Relaxed structures: Ta4SiSe8

In Ta4SiSe8, one Si atom in 4 was replaced by As, Sb or Bi. All runs used one cell of 52 atoms, in which the atoms and the lattice relaxed.

Ta4SiSe8 (F-43m), relaxed in LDA (our DFT code):
{"group": "F-43m", "cell": {"a": 10.213}, "sites": [["Se", "16e", 0.1345, 0.1345, 0.1345], ["Se", "16e", 0.1378, 0.1378, 0.6378], ["Si", "4a", 0, 0, 0], ["Ta", "16e", 0.1022, 0.1022, 0.3978]]}

Ta4SiSe8 (F-43m), relaxed in HSE06 (our DFT code):
{"group": "F-43m", "cell": {"a": 10.359}, "sites": [["Se", "16e", 0.1331, 0.1331, 0.1331], ["Se", "16e", 0.1363, 0.1363, 0.6363], ["Si", "4a", 0, 0, 0], ["Ta", "16e", 0.1015, 0.1015, 0.3985]]}

Ta4SiSe8 (F-43m), relaxed in HISS (our DFT code):
{"group": "F-43m", "cell": {"a": 10.315}, "sites": [["Se", "16e", 0.1316, 0.1316, 0.1316], ["Se", "16e", 0.1365, 0.1365, 0.6365], ["Si", "4a", 0, 0, 0], ["Ta", "16e", 0.101, 0.101, 0.399]]}

As substituting for Si in Ta4SiSe8 (F-43m), 1 in 4, relaxed in r2SCAN (our DFT code):
{"group": "P-43m", "cell": {"a": 10.437}, "sites": [["As", "1a", 0, 0, 0], ["Se", "4e", 0.1456, 0.1456, 0.1456], ["Se", "4e", 0.364, 0.364, 0.636], ["Se", "12i", 0.1314, 0.3694, 0.3694], ["Se", "12i", 0.1342, 0.1342, 0.6381], ["Si", "3c", 0, 0.5, 0.5], ["Ta", "4e", 0.3994, 0.3994, 0.3994], ["Ta", "12i", 0.1027, 0.1027, 0.401]]}

As substituting for Si in Ta4SiSe8 (F-43m), 1 in 4, relaxed in PBEsol (VASP):
{"group": "P-43m", "cell": {"a": 10.333}, "sites": [["As", "1a", 0, 0, 0], ["Se", "4e", 0.145, 0.145, 0.145], ["Se", "4e", 0.3627, 0.3627, 0.6373], ["Se", "12i", 0.1333, 0.367, 0.367], ["Se", "12i", 0.136, 0.136, 0.6393], ["Si", "3c", 0, 0.5, 0.5], ["Ta", "4e", 0.3982, 0.3982, 0.3982], ["Ta", "12i", 0.1032, 0.1032, 0.3999]]}

As substituting for Si in Ta4SiSe8 (F-43m), 1 in 4, relaxed in HSE06 (our DFT code):
{"group": "P-43m", "cell": {"a": 10.395}, "sites": [["As", "1a", 0, 0, 0], ["Se", "4e", 0.1455, 0.1455, 0.1455], ["Se", "4e", 0.3639, 0.3639, 0.6361], ["Se", "12i", 0.1317, 0.3689, 0.3689], ["Se", "12i", 0.1344, 0.1344, 0.6383], ["Si", "3c", 0, 0.5, 0.5], ["Ta", "4e", 0.399, 0.399, 0.399], ["Ta", "12i", 0.1031, 0.1031, 0.4011]]}

As substituting for Si in Ta4SiSe8 (F-43m), 1 in 4, relaxed in HISS (our DFT code):
{"group": "P-43m", "cell": {"a": 10.363}, "sites": [["As", "1a", 0, 0, 0], ["Se", "4e", 0.1455, 0.1455, 0.1455], ["Se", "4e", 0.3639, 0.3639, 0.6361], ["Se", "12i", 0.131, 0.3698, 0.3698], ["Se", "12i", 0.1342, 0.1342, 0.6384], ["Si", "3c", 0, 0.5, 0.5], ["Ta", "4e", 0.3994, 0.3994, 0.3994], ["Ta", "12i", 0.1029, 0.1029, 0.4017]]}

Sb substituting for Si in Ta4SiSe8 (F-43m), 1 in 4, relaxed in r2SCAN (our DFT code):
{"group": "P-43m", "cell": {"a": 10.468}, "sites": [["Sb", "1a", 0, 0, 0], ["Se", "4e", 0.1511, 0.1511, 0.1511], ["Se", "4e", 0.3642, 0.3642, 0.6358], ["Se", "12i", 0.1312, 0.3704, 0.3704], ["Se", "12i", 0.1332, 0.1332, 0.6393], ["Si", "3c", 0, 0.5, 0.5], ["Ta", "4e", 0.3998, 0.3998, 0.3998], ["Ta", "12i", 0.1031, 0.1031, 0.403]]}

Sb substituting for Si in Ta4SiSe8 (F-43m), 1 in 4, relaxed in PBEsol (VASP):
{"group": "P-43m", "cell": {"a": 10.363}, "sites": [["Sb", "1a", 0, 0, 0], ["Se", "4e", 0.1507, 0.1507, 0.1507], ["Se", "4e", 0.3629, 0.3629, 0.6371], ["Se", "12i", 0.1334, 0.3679, 0.3679], ["Se", "12i", 0.1351, 0.1351, 0.6403], ["Si", "3c", 0, 0.5, 0.5], ["Ta", "4e", 0.3985, 0.3985, 0.3985], ["Ta", "12i", 0.1036, 0.1036, 0.4017]]}

Sb substituting for Si in Ta4SiSe8 (F-43m), 1 in 4, relaxed in HSE06 (our DFT code):
{"group": "P-43m", "cell": {"a": 10.427}, "sites": [["Sb", "1a", 0, 0, 0], ["Se", "4e", 0.1512, 0.1512, 0.1512], ["Se", "4e", 0.3642, 0.3642, 0.6358], ["Se", "12i", 0.1316, 0.3699, 0.3699], ["Se", "12i", 0.1333, 0.1333, 0.6396], ["Si", "3c", 0, 0.5, 0.5], ["Ta", "4e", 0.3994, 0.3994, 0.3994], ["Ta", "12i", 0.1035, 0.1035, 0.4032]]}

Sb substituting for Si in Ta4SiSe8 (F-43m), 1 in 4, relaxed in HISS (our DFT code):
{"group": "P-43m", "cell": {"a": 10.397}, "sites": [["Sb", "1a", 0, 0, 0], ["Se", "4e", 0.1512, 0.1512, 0.1512], ["Se", "4e", 0.3641, 0.3641, 0.6359], ["Se", "12i", 0.1308, 0.3709, 0.3709], ["Se", "12i", 0.1331, 0.1331, 0.6398], ["Si", "3c", 0, 0.5, 0.5], ["Ta", "4e", 0.3998, 0.3998, 0.3998], ["Ta", "12i", 0.1033, 0.1033, 0.4038]]}

Bi substituting for Si in Ta4SiSe8 (F-43m), 1 in 4, relaxed in r2SCAN (our DFT code):
{"group": "P-43m", "cell": {"a": 10.48}, "sites": [["Bi", "1a", 0, 0, 0], ["Se", "4e", 0.153, 0.153, 0.153], ["Se", "4e", 0.3643, 0.3643, 0.6357], ["Se", "12i", 0.131, 0.371, 0.371], ["Se", "12i", 0.1329, 0.1329, 0.6398], ["Si", "3c", 0, 0.5, 0.5], ["Ta", "4e", 0.4, 0.4, 0.4], ["Ta", "12i", 0.1032, 0.1032, 0.4038]]}

Bi substituting for Si in Ta4SiSe8 (F-43m), 1 in 4, relaxed in PBEsol (VASP):
{"group": "P-43m", "cell": {"a": 10.374}, "sites": [["Bi", "1a", 0, 0, 0], ["Se", "4e", 0.153, 0.153, 0.153], ["Se", "4e", 0.363, 0.363, 0.637], ["Se", "12i", 0.1332, 0.3686, 0.3686], ["Se", "12i", 0.1347, 0.1347, 0.6408], ["Si", "3c", 0, 0.5, 0.5], ["Ta", "4e", 0.3987, 0.3987, 0.3987], ["Ta", "12i", 0.1038, 0.1038, 0.4025]]}

Bi substituting for Si in Ta4SiSe8 (F-43m), 1 in 4, relaxed in LDA (our DFT code):
{"group": "P-43m", "cell": {"a": 10.285}, "sites": [["Bi", "1a", 0, 0, 0], ["Se", "4e", 0.153, 0.153, 0.153], ["Se", "4e", 0.3627, 0.3627, 0.6373], ["Se", "12i", 0.1332, 0.3686, 0.3686], ["Se", "12i", 0.135, 0.135, 0.6411], ["Si", "3c", 0, 0.5, 0.5], ["Ta", "4e", 0.3985, 0.3985, 0.3985], ["Ta", "12i", 0.1039, 0.1039, 0.4023]]}

Bi substituting for Si in Ta4SiSe8 (F-43m), 1 in 4, relaxed in HSE06 (our DFT code):
{"group": "P-43m", "cell": {"a": 10.44}, "sites": [["Bi", "1a", 0, 0, 0], ["Se", "4e", 0.1532, 0.1532, 0.1532], ["Se", "4e", 0.3642, 0.3642, 0.6358], ["Se", "12i", 0.1314, 0.3705, 0.3705], ["Se", "12i", 0.133, 0.133, 0.6401], ["Si", "3c", 0, 0.5, 0.5], ["Ta", "4e", 0.3996, 0.3996, 0.3996], ["Ta", "12i", 0.1036, 0.1036, 0.4039]]}

Bi substituting for Si in Ta4SiSe8 (F-43m), 1 in 4, relaxed in HISS (our DFT code):
{"group": "P-43m", "cell": {"a": 10.409}, "sites": [["Bi", "1a", 0, 0, 0], ["Se", "4e", 0.1532, 0.1532, 0.1532], ["Se", "4e", 0.3642, 0.3642, 0.6358], ["Se", "12i", 0.1306, 0.3714, 0.3714], ["Se", "12i", 0.1328, 0.1328, 0.6402], ["Si", "3c", 0, 0.5, 0.5], ["Ta", "4e", 0.4, 0.4, 0.4], ["Ta", "12i", 0.1034, 0.1034, 0.4045]]}
